Relaxed structures from a DFT study of these cases:
- solid Ru(C5H5)(CO)2I; molecular crystal, 4 formula units per primitive cell, an ordered model of a disordered crystal
- gaseous Ru(C5H5)(CO)2I; 4 formula units per primitive cell, an ordered model of a disordered crystal

They can include metastable forms, forms that only their symmetry keeps from distorting, and reference structures, such as a clean host or a free molecule. Many lattices were held, and may come from another functional.

The crystal (Ru(C5H5)(CO)2I), relaxed in rev-vdW-DF2 with the lattice free:
{"group": "P2_1/c", "cell": {"a": 6.725, "b": 9.89, "c": 13.418, "beta": 102.39}, "sites": [["C", "4e", 0.018, 0.7457, 0.916], ["C", "4e", 0.1422, 0.6365, 0.4208], ["C", "4e", 0.1439, 0.6288, 0.9205], ["C", "4e", 0.2545, 0.6178, 0.1998], ["C", "4e", 0.2545, 0.6118, 0.6994], ["C", "4e", 0.3488, 0.6808, 0.4285], ["C", "4e", 0.3498, 0.6745, 0.9283], ["H", "4e", 0.0926, 0.5317, 0.419], ["H", "4e", 0.0958, 0.5237, 0.9184], ["H", "4e", 0.1468, 0.2452, 0.5939], ["H", "4e", 0.4808, 0.6155, 0.4337], ["H", "4e", 0.4828, 0.6102, 0.9333], ["I", "4e", 0.2073, 0.2465, 0.8469], ["O", "4e", 0.3086, 0.526, 0.6519], ["O", "4e", 0.3087, 0.5316, 0.1528], ["Ru", "4e", 0.1705, 0.7467, 0.7789]]}

A free molecule (7 C, 5 H, 1 I, 2 O and 1 Ru atoms), relaxed in rev-vdW-DF2:
16
pbc="F F F"
H -2.143 -1.346 0.685
H -0.174 -0.919 2.478
H -1.003 -1.461 -1.785
H 2.185 -0.855 1.17
H 1.667 -1.159 -1.486
O 2.02 2.653 -1.06
O -2.275 2.166 -1.542
I -0.503 2.358 2.103
C 1.197 1.942 -0.651
C -1.425 1.645 -0.945
C -1.084 -1.253 0.46
C -0.038 -1.056 1.408
C -0.481 -1.306 -0.844
C 1.207 -0.993 0.717
C 0.93 -1.146 -0.686
Ru -0.08 0.73 -0.024

A free molecule (7 C, 5 H, 1 I, 2 O and 1 Ru atoms), relaxed in rev-vdW-DF2:
16
pbc="F F F"
H 0.652 -0.711 -2.446
H 1.152 -2.275 -0.3
H 0.812 1.877 -1.652
H 1.617 -0.662 1.831
H 1.411 1.907 0.982
O -2.428 -2.378 0.85
O -2.173 1.753 2.117
I -2.552 0.706 -1.786
C -1.802 -1.443 0.56
C -1.646 1.076 1.333
C 0.893 -0.369 -1.443
C 1.153 -1.187 -0.313
C 0.978 1.008 -1.021
C 1.373 -0.337 0.823
C 1.289 1.02 0.364
Ru -0.728 0.015 0.1
